Relaxed structures: Si0.125Ge0.84375Sn0.03125/Si0.59375Ge0.40625 on Si(001)

Each layer is strained to the substrate's lattice, and an alloy is one quasirandom cell.

Bulk Si0.125Ge0.84375Sn0.03125, strained in its (001) plane (27 Ge, 4 Si and 1 Sn atoms), relaxed in r2SCAN+rVV10:
32
Lattice="7.682 0 0 0 7.682 0 0 0 11.6147" pbc="T T T"
Si 0.003 0.008 0.703
Ge 3.837 0.029 0.697
Sn 0.002 3.837 0.72
Ge 3.836 3.806 0.71
Ge 1.895 0.004 2.14
Ge 5.786 0.008 2.135
Ge 2.003 3.837 2.264
Ge 5.677 3.834 2.258
Ge 1.93 5.792 3.647
Ge 5.752 5.792 3.647
Ge 1.926 1.89 3.652
Ge 5.756 1.89 3.653
Ge 0.001 1.891 5.107
Ge 3.841 1.898 5.097
Ge 0.004 5.791 5.113
Ge 3.837 5.784 5.103
Si 0.006 0.009 6.548
Ge 3.838 0.004 6.544
Ge 0.006 3.834 6.544
Ge 3.837 3.837 6.536
Ge 5.772 0.006 7.948
Ge 1.914 0.033 7.971
Ge 1.922 3.81 8.017
Ge 5.762 3.836 7.994
Si 1.955 1.899 9.435
Ge 5.724 1.899 9.437
Ge 1.931 5.783 9.412
Ge 5.75 5.784 9.413
Ge 0.028 1.813 10.803
Ge 7.681 5.872 10.83
Si 3.815 1.914 10.866
Ge 3.84 5.761 10.89

A superlattice of the two layers (59 Ge, 35 Si and 2 Sn atoms), relaxed in r2SCAN:
96
Lattice="7.682 0 0 0 7.682 0 0 0 34.1454" pbc="T T T"
Ge 3.841 0.015 0.732
Sn 7.68 3.848 0.69
Si 0.001 7.68 0.676
Ge 3.841 3.824 0.754
Ge 5.802 -0.001 2.143
Ge 1.881 7.677 2.142
Ge 1.984 3.846 2.269
Ge 5.697 3.842 2.272
Ge 1.917 1.889 3.648
Ge 5.766 1.888 3.654
Ge 1.918 5.793 3.659
Ge 5.764 5.794 3.665
Ge 0.002 1.89 5.117
Ge 3.84 1.895 5.09
Ge 0.006 5.792 5.137
Ge 3.836 5.785 5.105
Ge 3.836 0.005 6.548
Ge 3.836 3.835 6.536
Si 0.008 0.011 6.56
Ge 0.007 3.83 6.556
Ge 1.913 0.034 7.98
Ge 5.772 0.007 7.954
Ge 1.924 3.807 8.026
Ge 5.76 3.835 7.999
Si 1.953 1.897 9.442
Ge 5.726 1.899 9.442
Ge 1.928 5.783 9.42
Ge 5.752 5.784 9.419
Ge 0.029 1.813 10.815
Ge -0.001 5.87 10.845
Si 3.814 1.912 10.862
Ge 3.84 5.763 10.89
Si 0.004 0.01 12.332
Ge 3.836 0.032 12.309
Ge 3.834 3.803 12.312
Sn 0.004 3.833 12.356
Ge 1.904 0.007 13.763
Ge 5.777 0.012 13.753
Ge 2.021 3.833 13.884
Ge 5.658 3.828 13.871
Ge 1.946 1.89 15.282
Ge 5.735 1.891 15.276
Ge 1.951 5.791 15.262
Ge 5.731 5.789 15.253
Ge 7.679 1.917 16.695
Ge 0 5.764 16.676
Ge 3.844 1.905 16.765
Ge 3.841 5.777 16.751
Ge 0 3.845 18.141
Si 3.84 3.846 18.137
Ge 3.843 7.676 18.227
Ge 7.68 7.678 18.153
Si 1.947 3.84 19.521
Si 5.735 3.863 19.513
Si 1.901 0.001 19.578
Si 5.781 7.66 19.581
Si 1.92 1.935 20.905
Ge 5.761 1.941 20.931
Si 1.903 5.747 20.887
Si 5.779 5.741 20.911
Si 3.804 1.927 22.301
Si 0.036 1.958 22.292
Si 0.013 5.721 22.26
Ge 3.829 5.756 22.294
Ge 0.015 7.671 23.636
Si 3.823 0.027 23.659
Si 0.041 3.849 23.661
Si 3.802 3.814 23.681
Ge 5.768 3.837 25.015
Ge 1.947 0 25.106
Ge 5.734 0.004 25.051
Si 1.915 3.84 25.07
Ge 5.788 1.935 26.49
Si 1.897 1.958 26.468
Si 1.95 5.723 26.462
Ge 5.729 5.746 26.484
Si 0.033 1.927 27.867
Ge 3.809 1.974 27.881
Si 3.805 5.712 27.877
Ge 0.036 5.758 27.861
Ge 3.822 7.654 29.237
Ge 0.021 0.029 29.29
Ge 0.013 3.815 29.301
Si 3.827 3.87 29.322
Si 5.735 7.665 30.629
Si 1.952 0.006 30.683
Si 1.935 3.838 30.713
Si 5.746 3.862 30.67
Ge 5.729 1.901 32.039
Si 1.913 5.782 32.032
Si 5.768 5.784 32.011
Si 1.949 1.903 32.06
Si 0.019 1.811 33.371
Ge 3.845 5.76 33.433
Si 7.676 5.876 33.353
Si 3.82 1.921 33.475
